Relaxed point defects in SbAsS3 (Pnma)

Each is one defect in a periodic cell, named by the atoms that it adds and removes. Nearby atoms may have rearranged, and its site needn't be the most stable one. Unless it was free, the lattice is the bulk crystal's, which may come from another functional.

One interstitial O atom (As12OS36Sb12, charge -2), relaxed in r2SCAN+rVV10:
61
Lattice="0 -11.1304 0 -11.2779 0 0 0 0 -11.2988" pbc="T T T"
Sb -9.39 -9.5 -11.207
Sb -9.096 -5.908 -11.138
Sb -1.662 -3.59 -10.996
Sb -9.244 -2.201 -11.014
Sb -1.549 -0.344 -10.995
S -4.373 -9.517 -10.801
S -4.429 -5.844 -10.762
S -4.164 -2.273 -10.801
As -6.061 -7.931 -10.034
S -10.468 -7.714 -9.896
As -6.087 -4.3 -9.935
S -10.461 -4.038 -9.864
O -1.38 -2.01 -9.826
As -6.27 -0.33 -9.804
S -10.558 -0.14 -9.831
S -7.666 -9.653 -9.18
S -7.67 -5.842 -9.075
S -7.757 -1.952 -9.042
S -2.245 -11.1 -7.854
S -2.052 -7.086 -7.781
S -2.301 -3.617 -7.695
As -0.892 -1.731 -7.335
S -4.891 -9.081 -7.195
S -5.022 -5.387 -7.085
S -5.092 -1.715 -7.052
As -0.398 -8.751 -7.007
As -0.634 -5.325 -7.034
S -10.134 -7.147 -6.292
S -9.896 -10.769 -6.232
S -9.919 -3.444 -6.199
Sb -3.823 -10.956 -5.912
Sb -3.907 -7.239 -5.821
Sb -4.029 -3.518 -5.726
Sb -7.822 -1.574 -5.461
Sb -7.724 -9.024 -5.442
Sb -7.712 -5.35 -5.401
S -1.336 -1.626 -5.064
S -1.364 -9.042 -4.998
S -1.329 -5.283 -4.884
S -6.437 -10.855 -4.335
S -6.295 -7.175 -4.277
S -6.496 -3.496 -4.266
As -10.78 -10.55 -4.155
As -10.876 -3.094 -4.214
As -10.945 -6.784 -3.904
S -9.211 -8.983 -3.436
S -9.194 -5.376 -3.389
S -9.258 -1.541 -3.415
S -3.454 -7.469 -2.371
S -3.424 -4.029 -2.312
S -3.648 -0.373 -2.287
As -4.858 -5.793 -1.734
As -5.228 -9.967 -1.551
S -0.405 -5.793 -1.615
As -4.864 -2.29 -1.604
S -0.582 -9.482 -1.526
S -0.772 -2.009 -1.404
S -7.104 -7.741 -0.687
S -6.904 -0.336 -0.7
S -7.161 -3.958 -0.578
Sb -1.672 -7.555 -0.529

One interstitial O atom (As12OS36Sb12), loosely relaxed in r2SCAN+rVV10:
61
Lattice="0 -11.1304 0 -11.2779 0 0 0 0 -11.2988" pbc="T T T"
Sb -9.549 -10.289 -10.985
Sb -9.427 -6.58 -11.029
Sb -9.28 -2.821 -11.035
S -4.239 -10.176 -10.604
S -4.423 -6.505 -10.552
S -4.472 -2.917 -10.535
S -10.804 -1.052 -9.954
S -10.763 -8.449 -9.868
S -10.523 -4.654 -9.869
As -6.143 -4.609 -9.899
As -6.367 -8.372 -9.762
As -6.313 -0.947 -9.696
S -7.856 -10.297 -9.034
S -7.831 -6.747 -9.037
S -7.644 -2.647 -8.902
S -1.965 -2.541 -7.861
S -1.977 -10.142 -7.844
S -1.942 -6.629 -7.841
S -4.928 -8.328 -7.089
As -0.494 -8.339 -7.093
S -4.677 -4.6 -7.105
S -4.92 -0.87 -7.057
As -0.503 -0.913 -7.107
As -0.379 -4.672 -6.925
S -9.933 -6.374 -6.304
S -9.887 -2.816 -6.291
S -9.763 -10.137 -6.214
Sb -3.705 -10.154 -5.943
Sb -3.582 -6.486 -5.875
Sb -3.56 -2.716 -5.887
Sb -7.373 -4.557 -5.42
Sb -7.579 -0.847 -5.386
Sb -7.573 -8.249 -5.315
S -1.439 -4.603 -4.989
S -1.186 -8.374 -4.893
S -1.19 -0.789 -4.922
As -10.905 -10.199 -4.302
S -6.167 -2.702 -4.288
S -6.409 -10.117 -4.161
S -6.144 -6.381 -4.249
As -10.59 -6.451 -4.125
As -10.456 -2.787 -4.112
S -9.016 -4.584 -3.465
S -9.095 -1.069 -3.391
S -9.133 -8.043 -3.345
S -3.692 -8.17 -2.248
S -3.68 -1.214 -2.155
S -3.683 -4.697 -2.142
S -1.019 -2.811 -1.591
S -0.973 -10.232 -1.441
As -5.127 -6.517 -1.434
S -0.731 -6.453 -1.367
O -10.75 -2.982 -1.353
As -5.198 -2.799 -1.415
As -5.365 -10.21 -1.226
S -7.028 -8.499 -0.65
S -7.186 -4.709 -0.555
S -6.954 -0.867 -0.626
Sb -2.138 -8.329 -0.269
Sb -2.084 -4.724 -0.173
Sb -2.161 -0.872 -0.151

One interstitial O atom (As12OS36Sb12, charge +2), loosely relaxed in r2SCAN+rVV10:
61
Lattice="0 -11.1304 0 -11.2779 0 0 0 0 -11.2988" pbc="T T T"
Sb -9.039 -10.892 -11.099
Sb -9.327 -3.415 -11.057
Sb -9.378 -7.004 -11.026
S -4.389 -10.844 -10.683
S -4.165 -6.965 -10.72
S -4.441 -3.21 -10.652
As -5.974 -1.482 -9.988
S -10.762 -8.862 -9.865
S -10.402 -1.513 -9.894
As -6.253 -8.848 -9.773
S -10.619 -5.223 -9.841
As -6.24 -5.115 -9.806
S -7.723 -7.044 -9.106
S -7.7 -3.512 -9.071
S -7.727 -10.519 -9.021
S -2.296 -9.751 -7.901
S -10.324 -8.727 -7.904
S -1.946 -6.232 -7.892
S -1.982 -2.108 -7.885
As -0.37 -0.668 -7.159
As -1.101 -8.086 -7.093
S -4.736 -4.147 -7.105
S -5.056 -0.463 -7.126
S -5.096 -7.822 -7.035
As -0.376 -4.417 -6.954
S -10.011 -2.318 -6.354
S -9.955 -5.914 -6.165
Sb -3.977 -9.72 -5.9
Sb -3.607 -2.246 -5.938
Sb -4.061 -6.045 -5.624
O -9.516 -9.597 -5.433
Sb -7.456 -4.105 -5.441
Sb -8.029 -8.082 -5.315
Sb -7.598 -0.46 -5.342
S -1.231 -8.003 -4.962
S -1.384 -4.132 -5.003
S -1.028 -0.29 -4.996
S -6.257 -5.902 -4.253
S -6.455 -9.702 -4.174
As -10.812 -2.342 -4.194
S -6.274 -2.246 -4.23
As -10.611 -9.904 -4.053
As -10.56 -5.874 -3.972
S -9.12 -4.047 -3.472
S -9.216 -0.638 -3.344
S -9.084 -7.478 -3.175
S -3.625 -9.059 -2.309
S -3.445 -1.495 -2.257
S -3.525 -4.982 -2.195
As -4.88 -3.204 -1.62
As -5.124 -10.629 -1.527
S -0.642 -10.675 -1.387
S -0.846 -7.046 -1.402
As -5.24 -6.83 -1.36
S -0.543 -3.318 -1.44
S -6.869 -8.836 -0.672
S -6.92 -5.248 -0.679
S -7.184 -1.433 -0.606
Sb -2.195 -8.867 -0.302
Sb -1.761 -1.432 -0.302
Sb -1.868 -5.138 -0.205

One interstitial O atom (As12OS36Sb12, charge +1, atomic moments summing to 0.7 μB), loosely relaxed in r2SCAN+rVV10:
61
Lattice="0 -11.1304 0 -11.2779 0 0 0 0 -11.2988" pbc="T T T"
Sb -9.504 -10.292 -11.015
Sb -9.441 -6.591 -11.018
Sb -9.193 -2.856 -10.926
S -4.241 -10.214 -10.603
S -4.411 -6.465 -10.532
S -4.488 -2.915 -10.535
S -10.76 -1.043 -9.975
S -10.786 -8.464 -9.885
S -10.553 -4.679 -9.856
As -6.12 -4.593 -9.877
As -6.372 -8.385 -9.744
As -6.284 -0.939 -9.738
S -7.844 -10.28 -9.055
S -7.846 -6.784 -9.033
S -7.629 -2.652 -8.863
S -1.992 -10.138 -7.867
S -1.949 -6.627 -7.866
S -1.975 -2.54 -7.897
S -4.945 -8.318 -7.108
As -0.506 -8.334 -7.091
S -4.709 -4.6 -7.13
S -4.939 -0.87 -7.093
As -0.521 -0.901 -7.129
As -0.411 -4.673 -6.936
S -9.963 -6.372 -6.304
S -9.901 -2.809 -6.313
S -9.778 -10.138 -6.229
Sb -3.724 -10.155 -5.977
Sb -3.594 -6.475 -5.906
Sb -3.577 -2.716 -5.929
Sb -7.373 -4.562 -5.413
Sb -7.588 -0.838 -5.389
Sb -7.572 -8.25 -5.326
S -1.47 -4.601 -5
S -1.213 -0.791 -4.952
S -1.214 -8.367 -4.902
As -10.912 -10.194 -4.32
S -6.17 -2.695 -4.296
S -6.41 -10.111 -4.165
S -6.145 -6.394 -4.244
As -10.607 -6.44 -4.129
As -10.487 -2.78 -4.148
S -9.036 -4.577 -3.479
S -9.154 -8.047 -3.37
S -9.121 -1.068 -3.411
S -3.721 -8.198 -2.165
S -3.616 -1.263 -2.153
S -3.643 -4.69 -2.129
S -0.9 -2.823 -1.498
S -1.004 -10.225 -1.425
As -5.093 -6.476 -1.422
S -0.777 -6.492 -1.352
As -5.17 -2.799 -1.441
As -5.333 -10.116 -1.253
O -10.623 -2.967 -1.331
S -6.997 -8.492 -0.663
S -7.043 -0.922 -0.615
S -7.256 -4.662 -0.523
Sb -2.078 -8.346 -0.166
Sb -2.05 -4.747 -0.133
Sb -2.145 -0.866 -0.118

One interstitial Fe atom (As12FeS36Sb12, charge +2, atomic moments summing to 3.7 μB), loosely relaxed in r2SCAN+rVV10:
61
Lattice="0 -11.1304 0 -11.2779 0 0 0 0 -11.2988" pbc="T T T"
Sb -9.342 -9.836 -11.116
Sb -9.272 -6.116 -11.115
Sb -9.368 -2.412 -11.073
S -4.393 -6.163 -10.552
S -4.065 -2.504 -10.628
S -4.219 -9.757 -10.545
S -10.654 -0.562 -9.957
S -10.453 -7.956 -9.892
As -6.122 -7.982 -9.885
S -10.54 -4.269 -9.892
As -6.108 -4.418 -9.823
As -6.513 -0.583 -9.751
Fe -3.987 -0.643 -9.184
S -7.778 -9.934 -9.057
S -7.666 -6.028 -9.103
S -7.81 -2.331 -9.044
S -2.111 -10.797 -7.967
S -2.009 -6.777 -7.868
S -2.024 -3.191 -7.907
S -4.828 -8.744 -7.061
As -0.42 -8.482 -7.08
S -4.909 -5.059 -7.065
As -0.56 -4.948 -7.145
S -4.944 -1.361 -7.094
As -0.406 -1.283 -7.131
S -9.935 -10.574 -6.352
S -10.02 -6.94 -6.383
S -9.885 -3.146 -6.316
Sb -3.559 -10.564 -5.901
Sb -3.635 -6.889 -5.856
Sb -3.617 -3.217 -5.938
Sb -7.436 -8.737 -5.376
Sb -7.466 -5.017 -5.399
Sb -7.662 -1.267 -5.354
S -1.426 -8.755 -5.089
S -1.311 -4.963 -5.014
S -1.251 -1.353 -5.026
As -10.827 -3.08 -4.284
S -6.286 -10.582 -4.192
As -10.685 -10.516 -4.235
S -6.244 -6.869 -4.197
As -10.671 -6.798 -4.188
S -6.389 -3.142 -4.192
S -9.186 -8.721 -3.493
S -9.21 -5.144 -3.507
S -9.264 -1.237 -3.412
S -3.542 -7.942 -2.159
S -3.542 -0.462 -2.217
S -3.599 -4.37 -2.149
S -0.616 -9.741 -1.49
As -5.048 -6.184 -1.459
S -0.599 -6.097 -1.482
S -0.722 -2.419 -1.498
As -5.008 -9.965 -1.401
As -5.148 -2.48 -1.339
S -6.91 -0.59 -0.654
S -7.032 -8.008 -0.609
S -6.882 -4.192 -0.641
Sb -1.817 -7.922 -0.273
Sb -1.81 -0.506 -0.322
Sb -1.86 -4.272 -0.247

One interstitial Fe atom (As12FeS36Sb12, charge +4, atomic moments summing to 3.8 μB), loosely relaxed in r2SCAN+rVV10:
61
Lattice="0 -11.1304 0 -11.2779 0 0 0 0 -11.2988" pbc="T T T"
Sb -9.404 -2.885 -11.182
Sb -9.314 -10.191 -11.108
Sb -9.397 -6.542 -11.046
S -4.258 -10.228 -10.522
S -4.406 -6.56 -10.518
S -4.142 -2.779 -10.478
S -10.593 -0.999 -9.998
As -6.068 -8.262 -9.865
S -10.619 -4.708 -9.87
As -6.567 -0.971 -9.927
S -10.525 -8.369 -9.815
As -6.27 -4.666 -9.793
S -7.805 -10.354 -9.083
S -7.683 -6.444 -9.082
S -7.838 -2.848 -9.12
Fe -3.457 -0.938 -9.069
S -2.03 -10.377 -8.081
S -2.018 -2.586 -8.006
S -1.999 -6.469 -7.872
S -4.925 -0.935 -7.309
S -4.84 -8.311 -7.063
As -0.448 -8.205 -7.061
As -0.487 -4.755 -7.06
As -0.27 -0.933 -7.106
S -4.843 -4.635 -7.035
S -10.088 -6.488 -6.408
S -9.899 -2.766 -6.352
S -9.908 -10.163 -6.345
Sb -3.518 -10.173 -6.061
Sb -3.554 -2.759 -6.003
Sb -3.575 -6.497 -5.829
Sb -7.402 -8.283 -5.368
Sb -7.329 -4.587 -5.426
Sb -7.652 -0.875 -5.323
S -1.478 -8.447 -5.063
S -1.468 -4.514 -5.049
S -1.179 -0.883 -5.01
As -10.824 -10.243 -4.277
As -10.755 -2.764 -4.267
S -6.319 -10.171 -4.2
S -6.183 -6.417 -4.177
S -6.292 -2.702 -4.207
As -10.579 -6.464 -4.118
S -9.179 -8.189 -3.493
S -9.189 -4.691 -3.532
S -9.302 -0.914 -3.433
S -3.628 -8.558 -2.192
S -3.608 -4.51 -2.097
S -3.467 -0.959 -2.145
S -0.838 -6.514 -1.473
As -4.951 -10.279 -1.431
S -0.638 -10.159 -1.447
S -0.673 -2.828 -1.448
As -4.854 -2.703 -1.356
As -5.381 -6.43 -1.296
S -6.941 -8.329 -0.662
S -6.949 -4.681 -0.67
S -7.282 -0.976 -0.718
Sb -2.006 -8.374 -0.251
Sb -1.882 -4.653 -0.164
Sb -1.622 -0.909 -0.218

One interstitial Fe atom (As12FeS36Sb12, atomic moments summing to 3.6 μB), loosely relaxed in r2SCAN+rVV10:
61
Lattice="0 -11.1304 0 -11.2779 0 0 0 0 -11.2988" pbc="T T T"
Sb -9.285 -10.301 -10.882
Sb -9.277 -6.455 -10.895
S -4.351 -10.104 -10.583
S -4.347 -6.598 -10.593
S -4.067 -2.783 -10.62
As -5.935 -8.35 -10.015
Fe -9.681 -2.812 -10.005
S -10.425 -8.376 -9.764
S -10.802 -4.757 -9.773
S -10.801 -0.869 -9.754
As -6.292 -4.561 -9.64
As -6.291 -1.022 -9.629
S -7.709 -10.497 -8.919
S -7.709 -6.22 -8.926
S -7.656 -2.788 -8.833
S -2.112 -6.306 -7.856
S -2.117 -2.775 -7.876
S -2.116 -10.375 -7.847
As -0.609 -4.673 -7.123
As -0.63 -0.917 -7.108
S -4.842 -8.36 -7.041
As -0.504 -8.374 -6.991
S -5.067 -4.671 -7.017
S -5.059 -0.928 -7.008
S -10.081 -10.118 -6.37
S -10.08 -6.57 -6.38
S -9.917 -2.761 -6.272
Sb -3.783 -2.796 -5.959
Sb -3.663 -6.492 -5.866
Sb -3.661 -10.224 -5.847
Sb -7.496 -8.309 -5.406
Sb -7.673 -4.609 -5.379
Sb -7.661 -0.875 -5.356
S -1.566 -8.347 -5.036
S -1.34 -4.55 -4.916
S -1.367 -1 -4.908
As -11.05 -2.785 -4.351
As -10.711 -10.129 -4.175
S -6.317 -10.13 -4.21
As -10.713 -6.536 -4.187
S -6.334 -6.464 -4.223
S -6.498 -2.749 -4.185
S -9.221 -8.323 -3.476
S -9.319 -4.859 -3.433
S -9.297 -0.652 -3.42
S -3.497 -8.362 -2.165
S -3.576 -4.826 -2.169
S -3.574 -0.75 -2.16
As -4.967 -10.137 -1.477
As -4.964 -6.543 -1.487
S -0.606 -10.182 -1.369
S -0.615 -6.496 -1.369
S -0.865 -2.769 -1.425
As -5.01 -2.761 -1.292
Sb -8.656 -2.797 -1.146
S -7.104 -8.356 -0.594
S -6.941 -4.546 -0.619
S -6.944 -1.041 -0.617
Sb -1.741 -8.341 -0.16
Sb -1.892 -4.644 -0.139
Sb -1.883 -0.904 -0.134

One interstitial Fe atom (As12FeS36Sb12, charge -2), loosely relaxed in r2SCAN+rVV10:
61
Lattice="0 -11.1304 0 -11.2779 0 0 0 0 -11.2988" pbc="T T T"
Sb -9.451 -10.26 -10.979
Sb -9.449 -6.489 -10.987
Fe -5.783 -2.756 -11.042
Sb -9.28 -2.801 -10.949
S -4.235 -10.175 -10.712
S -4.262 -6.479 -10.7
S -3.69 -2.755 -10.357
S -10.851 -8.37 -9.974
As -5.912 -4.738 -9.926
As -5.875 -0.774 -9.926
S -10.552 -4.609 -9.759
S -10.588 -0.994 -9.76
As -6.577 -8.353 -9.706
S -7.47 -2.753 -9.189
S -7.978 -10.038 -8.98
S -7.971 -6.694 -8.974
S -2.051 -10.276 -7.805
S -2.053 -6.457 -7.799
S -1.999 -2.81 -7.672
S -4.864 -8.391 -7.074
S -4.886 -4.665 -7.052
S -4.896 -0.989 -7.066
As -0.487 -8.355 -7.028
As -0.561 -4.674 -7.002
As -0.538 -0.905 -6.999
S -9.995 -10.159 -6.349
S -9.984 -6.568 -6.34
S -9.915 -2.78 -6.299
Sb -3.7 -10.25 -5.86
Sb -3.704 -6.538 -5.846
Sb -3.729 -2.823 -5.805
Sb -7.72 -4.661 -5.596
Sb -7.705 -0.874 -5.573
Sb -7.624 -8.334 -5.415
S -1.361 -8.36 -4.941
S -1.323 -4.66 -4.879
S -1.315 -0.92 -4.877
S -6.545 -2.776 -4.466
S -6.384 -10.217 -4.296
S -6.386 -6.445 -4.316
As -10.787 -10.167 -4.181
As -10.776 -6.51 -4.182
As -10.743 -2.766 -4.187
S -9.221 -4.689 -3.523
S -9.224 -0.884 -3.511
S -9.217 -8.353 -3.445
S -3.686 -8.3 -2.353
S -3.584 -4.604 -2.214
S -3.596 -0.947 -2.235
As -5.073 -2.76 -1.868
S -0.639 -10.176 -1.608
S -0.599 -6.438 -1.572
As -5.12 -6.519 -1.461
As -5.148 -10.129 -1.449
S -0.754 -2.764 -1.323
S -7.055 -8.353 -0.634
S -7.017 -4.63 -0.615
S -6.973 -0.874 -0.629
Sb -1.748 -8.312 -0.504
Sb -2.098 -4.556 -0.154
Sb -2.108 -0.962 -0.17

One interstitial Fe atom (As12FeS36Sb12, charge -1, atomic moments summing to 2.9 μB), loosely relaxed in r2SCAN+rVV10:
61
Lattice="0 -11.1304 0 -11.2779 0 0 0 0 -11.2988" pbc="T T T"
Sb -9.368 -10.393 -10.875
Sb -9.354 -6.351 -10.876
S -4.332 -10.078 -10.578
S -4.332 -6.616 -10.589
S -4.042 -2.771 -10.647
As -5.969 -8.34 -10.03
Fe -9.769 -2.824 -10.013
S -10.427 -8.378 -9.796
S -10.892 -4.764 -9.69
S -10.887 -0.873 -9.7
As -6.279 -4.532 -9.642
As -6.288 -1.028 -9.643
S -7.722 -10.531 -8.945
S -7.704 -6.17 -8.943
S -7.689 -2.784 -8.885
S -2.109 -10.405 -7.832
S -2.105 -6.29 -7.841
S -2.109 -2.775 -7.842
As -0.585 -4.692 -7.116
As -0.626 -0.934 -7.103
S -4.799 -8.362 -7.03
As -0.48 -8.394 -7.003
S -5.036 -4.669 -6.982
S -5.032 -0.944 -6.973
S -10.065 -10.112 -6.397
S -10.077 -6.578 -6.408
S -9.877 -2.769 -6.263
Sb -3.757 -2.803 -5.907
Sb -3.637 -10.231 -5.817
Sb -3.629 -6.499 -5.833
Sb -7.476 -8.309 -5.408
Sb -7.659 -4.612 -5.4
Sb -7.65 -0.874 -5.377
S -1.539 -8.357 -5.042
S -1.3 -4.555 -4.863
S -1.334 -1.008 -4.87
As -11.009 -2.796 -4.332
As -10.679 -10.137 -4.188
S -6.291 -10.129 -4.224
As -10.696 -6.534 -4.199
S -6.308 -6.469 -4.231
S -6.51 -2.75 -4.182
S -9.193 -8.323 -3.487
S -9.288 -4.872 -3.451
S -9.261 -0.639 -3.434
S -3.487 -8.348 -2.175
S -3.579 -4.891 -2.208
S -3.579 -0.67 -2.201
As -4.959 -10.12 -1.471
As -4.97 -6.561 -1.482
S -0.561 -10.173 -1.394
S -0.555 -6.477 -1.384
S -0.907 -2.763 -1.447
As -5.154 -2.768 -1.261
Sb -8.842 -2.816 -1.009
S -7.136 -8.34 -0.585
S -6.85 -4.492 -0.63
S -6.866 -1.081 -0.628
Sb -1.7 -8.326 -0.195
Sb -1.984 -4.644 -0.21
Sb -1.967 -0.885 -0.203

One interstitial Fe atom (As12FeS36Sb12, charge +1, atomic moments summing to 3 μB), loosely relaxed in r2SCAN+rVV10:
61
Lattice="0 -11.1304 0 -11.2779 0 0 0 0 -11.2988" pbc="T T T"
Sb -9.265 -10.185 -11.095
Sb -9.273 -2.887 -11.095
Sb -9.411 -6.538 -10.996
S -4.226 -6.514 -10.589
S -4.406 -10.318 -10.527
S -4.392 -2.724 -10.528
S -10.636 -8.381 -9.856
S -10.637 -4.704 -9.857
S -10.449 -0.967 -9.934
As -6.312 -0.96 -9.947
As -6.229 -8.375 -9.792
As -6.243 -4.675 -9.794
Fe -3.194 -0.956 -9.411
S -7.735 -10.078 -9.065
S -7.727 -6.519 -9.051
S -7.745 -2.964 -9.061
S -2.046 -10.324 -7.955
S -2 -6.468 -7.853
S -2.046 -2.63 -7.936
S -4.844 -0.936 -7.274
S -4.855 -8.344 -7.066
As -0.464 -4.721 -7.06
S -4.86 -4.635 -7.058
As -0.471 -0.912 -7.132
As -0.455 -8.262 -7.046
S -10.057 -6.48 -6.37
S -9.895 -2.796 -6.351
S -9.912 -10.123 -6.349
Sb -3.633 -10.225 -5.966
Sb -3.602 -6.486 -5.866
Sb -3.646 -2.752 -5.944
Sb -7.458 -8.278 -5.41
Sb -7.466 -4.616 -5.432
Sb -7.688 -0.877 -5.444
S -1.398 -8.382 -5.005
S -1.383 -4.555 -5.011
S -1.236 -0.896 -4.997
As -10.784 -10.175 -4.279
S -6.365 -10.171 -4.258
As -10.782 -2.738 -4.294
S -6.371 -2.714 -4.283
S -6.238 -6.431 -4.195
As -10.633 -6.453 -4.141
S -9.2 -8.228 -3.488
S -9.201 -4.689 -3.498
S -9.264 -0.884 -3.481
S -3.58 -8.585 -2.193
S -3.566 -4.44 -2.195
S -3.438 -0.946 -2.129
As -4.922 -10.308 -1.484
As -4.907 -2.717 -1.483
S -0.599 -10.18 -1.408
S -0.88 -6.496 -1.431
S -0.597 -2.789 -1.418
As -5.307 -6.518 -1.246
S -6.915 -8.301 -0.659
S -6.929 -4.731 -0.662
S -7.249 -0.958 -0.654
Sb -1.999 -8.375 -0.209
Sb -1.985 -4.605 -0.213
Sb -1.599 -0.927 -0.152

One interstitial Fe atom (As12FeS36Sb12, charge +3, atomic moments summing to 4.5 μB), relaxed in r2SCAN+rVV10:
61
Lattice="0 -11.1304 0 -11.2779 0 0 0 0 -11.2988" pbc="T T T"
Sb -9.285 -10.196 -11.076
Sb -9.266 -6.506 -11.115
Sb -9.287 -2.817 -11.093
S -4.104 -10.138 -10.561
S -4.096 -2.827 -10.559
S -4.339 -6.494 -10.531
S -10.576 -0.947 -9.953
S -10.442 -8.339 -9.86
As -6.089 -8.248 -9.875
S -10.451 -4.663 -9.867
As -6.107 -4.719 -9.857
As -6.442 -0.924 -9.812
S -7.605 -6.478 -9.102
S -7.712 -2.702 -9.059
Fe -3.795 -0.928 -9.111
S -7.713 -10.296 -9.047
S -2.164 -10.418 -8.007
S -2.148 -2.613 -7.984
S -2.061 -6.519 -7.867
As -0.478 -0.948 -7.163
As -0.506 -8.219 -7.084
As -0.528 -4.767 -7.085
S -5.017 -0.966 -7.111
S -4.909 -8.368 -7.038
S -4.89 -4.674 -7.021
S -10.145 -6.501 -6.456
S -9.94 -10.182 -6.377
S -9.955 -2.822 -6.38
Sb -3.612 -10.2 -5.944
Sb -3.595 -2.837 -5.916
Sb -3.665 -6.525 -5.824
Sb -7.453 -8.326 -5.387
Sb -7.443 -4.63 -5.394
Sb -7.749 -0.913 -5.369
S -1.468 -8.438 -5.06
S -1.495 -4.582 -5.069
S -1.278 -0.926 -5.024
As -10.849 -10.209 -4.33
As -10.814 -2.753 -4.307
S -6.418 -10.213 -4.191
As -10.672 -6.478 -4.157
S -6.252 -6.47 -4.174
S -6.391 -2.745 -4.209
S -9.269 -8.231 -3.521
S -9.257 -4.738 -3.522
S -9.355 -0.952 -3.445
S -3.498 -0.912 -2.169
S -3.538 -8.322 -2.14
S -3.535 -4.653 -2.125
S -0.604 -10.131 -1.457
S -0.614 -2.795 -1.455
As -4.983 -10.23 -1.387
As -5.093 -6.474 -1.402
S -0.59 -6.468 -1.436
As -4.984 -2.723 -1.38
S -6.911 -8.355 -0.662
S -6.896 -4.603 -0.658
S -6.925 -0.918 -0.68
Sb -1.697 -0.896 -0.273
Sb -1.83 -8.312 -0.234
Sb -1.816 -4.625 -0.223

One interstitial Na atom (As12NaS36Sb12, charge +1), relaxed in r2SCAN+rVV10:
61
Lattice="0 -11.1304 0 -11.2779 0 0 0 0 -11.2988" pbc="T T T"
Sb -9.425 -10.225 -11.066
Sb -9.385 -6.502 -11.085
Sb -9.413 -2.781 -11.069
S -4.275 -10.047 -10.673
S -4.291 -2.924 -10.666
S -4.444 -6.486 -10.574
S -10.74 -0.941 -9.977
S -10.62 -8.356 -9.907
As -6.168 -8.271 -9.889
As -6.165 -4.688 -9.889
S -10.61 -4.642 -9.905
As -6.464 -0.915 -9.748
S -7.822 -10.273 -9.074
S -7.724 -6.496 -9.12
S -7.81 -2.7 -9.074
Na -3.484 -0.923 -9.087
S -1.922 -6.517 -7.808
S -1.962 -10.256 -7.735
S -1.958 -2.753 -7.746
S -4.826 -8.393 -7.055
S -4.809 -4.653 -7.051
As -0.384 -8.289 -6.996
As -0.389 -4.729 -6.997
As -0.454 -0.945 -7.024
S -4.918 -0.964 -6.857
S -9.805 -10.182 -6.268
S -9.939 -6.498 -6.321
S -9.818 -2.815 -6.276
Sb -3.625 -6.526 -5.874
Sb -3.622 -10.205 -5.789
Sb -3.596 -2.847 -5.788
Sb -7.519 -8.331 -5.347
Sb -7.523 -4.625 -5.339
Sb -7.637 -0.915 -5.334
S -1.236 -8.358 -4.912
S -1.251 -4.649 -4.919
S -1.209 -0.936 -4.894
As -10.692 -10.172 -4.203
S -6.336 -10.179 -4.191
S -6.226 -6.482 -4.205
As -10.694 -2.781 -4.205
S -6.329 -2.785 -4.19
As -10.693 -6.485 -4.142
S -9.166 -8.282 -3.411
S -9.166 -4.706 -3.411
S -9.2 -0.939 -3.372
S -3.704 -8.261 -2.263
S -3.704 -4.697 -2.257
S -3.735 -0.928 -2.316
S -0.8 -10.13 -1.559
S -0.795 -2.803 -1.558
As -5.206 -6.48 -1.477
S -0.737 -6.468 -1.513
As -5.226 -10.171 -1.405
As -5.22 -2.786 -1.41
S -7.027 -8.364 -0.668
S -7.033 -4.606 -0.662
S -7 -0.913 -0.633
Sb -2.008 -0.897 -0.508
Sb -2.038 -8.305 -0.34
Sb -2.029 -4.626 -0.344

One interstitial Na atom (As12NaS36Sb12, charge -1), loosely relaxed in r2SCAN+rVV10:
61
Lattice="0 -11.1304 0 -11.2779 0 0 0 0 -11.2988" pbc="T T T"
Sb -9.253 -6.656 -10.899
Sb -9.25 -10.286 -10.828
Sb -9.313 -2.903 -10.84
S -4.273 -10.276 -10.58
S -4.234 -2.924 -10.6
S -4.377 -6.584 -10.465
As -6.12 -4.696 -9.847
S -10.552 -1.008 -9.768
As -6.154 -0.916 -9.81
S -10.599 -8.466 -9.683
S -10.459 -4.813 -9.72
As -5.989 -8.25 -9.49
S -7.602 -2.807 -8.976
S -7.615 -10.319 -8.904
S -7.623 -6.606 -8.906
S -2.068 -6.683 -7.967
S -2.016 -2.353 -7.817
S -2.131 -10.183 -7.709
S -5.137 -8.393 -7.325
S -4.938 -4.713 -7.205
S -5.194 -0.84 -7.196
As -0.654 -8.252 -7.071
As -0.538 -0.767 -7.075
As -0.473 -4.496 -6.918
S -10.095 -6.332 -6.37
S -10.044 -2.823 -6.362
S -9.701 -10.005 -6.191
Sb -3.811 -6.581 -6.114
Sb -3.708 -2.375 -5.841
Sb -3.773 -10.518 -5.747
Sb -7.174 -4.59 -5.657
Sb -7.731 -0.791 -5.486
Sb -7.741 -8.161 -5.365
S -1.551 -4.561 -5.013
S -1.254 -8.329 -4.835
S -1.089 -0.642 -4.841
S -6.172 -2.643 -4.427
S -6.558 -10.104 -4.26
As -10.885 -10.035 -4.257
S -6.137 -6.332 -4.253
As -10.733 -6.364 -4.178
As -10.636 -2.797 -4.152
S -9.16 -4.553 -3.587
S -9.193 -7.894 -3.361
S -9.223 -1.077 -3.43
S -3.38 -4.699 -2.16
Na -7.59 -2.863 -2.211
S -3.41 -1.195 -2.216
S -3.619 -8.361 -2.121
As -4.712 -2.944 -1.494
S -0.747 -10.259 -1.381
S -0.614 -6.598 -1.352
As -5.263 -10.149 -1.309
As -5.25 -6.74 -1.329
S -0.507 -2.851 -1.224
S -6.848 -8.434 -0.919
S -7.124 -4.904 -0.565
S -7.056 -0.792 -0.611
Sb -1.941 -8.417 -0.186
Sb -1.817 -4.721 -0.2
Sb -1.946 -0.994 -0.187
